Relaxed surfaces of Se7Hf4Ta12In (P4mm)

Miller indices refer to the conventional cell with roughly a = 6.9 Å, c = 9.8 Å. A slab's termination, or an adsorbate's site, needn't be the most stable one. Unless it was free, the lattice is the bulk crystal's, which may come from another functional.

A (001) slab (8 Hf, 2 In, 14 Se and 24 Ta atoms), relaxed in r2SCAN+rVV10 with the first 22 atoms held:
48
Lattice="6.8574 0 0 0 6.8574 0 0 0 32.4223" pbc="T T F"
Ta 0 0 11.879
Ta 3.429 3.429 11.865
Ta 1.734 1.734 13.445
Ta 5.123 1.734 13.445
Ta 1.734 5.123 13.445
Ta 5.123 5.123 13.445
Se 3.429 0 14.624
Se 0 3.429 14.624
Se 3.429 3.429 14.691
In 0 0 15.064
Se 1.725 1.725 17.358
Se 5.133 1.725 17.358
Se 1.725 5.133 17.358
Se 5.133 5.133 17.358
Hf 0 0 18.39
Hf 3.429 0 18.458
Hf 0 3.429 18.458
Hf 3.429 3.429 18.499
Ta 1.706 1.706 20.229
Ta 5.151 1.706 20.229
Ta 1.706 5.151 20.229
Ta 5.151 5.151 20.229
Se 1.714 1.714 7.467
Se 5.144 1.714 7.467
Se 1.714 5.144 7.467
Se 5.144 5.144 7.467
Hf 0 0 8.618
Hf 3.429 0 8.607
Hf 0 3.429 8.607
Hf 3.429 3.429 8.613
Ta 1.711 1.711 10.351
Ta 5.146 1.711 10.351
Ta 1.711 5.146 10.351
Ta 5.146 5.146 10.351
Ta 3.429 0 11.837
Ta 0 3.429 11.837
Ta 0 0 21.746
Ta 3.429 0 21.699
Ta 0 3.429 21.699
Ta 3.429 3.429 21.727
Ta 1.723 1.723 23.307
Ta 5.135 1.723 23.307
Ta 1.723 5.135 23.307
Ta 5.135 5.135 23.307
Se 3.429 0 24.476
Se 0 3.429 24.476
Se 3.429 3.429 24.552
In 0 0 24.938
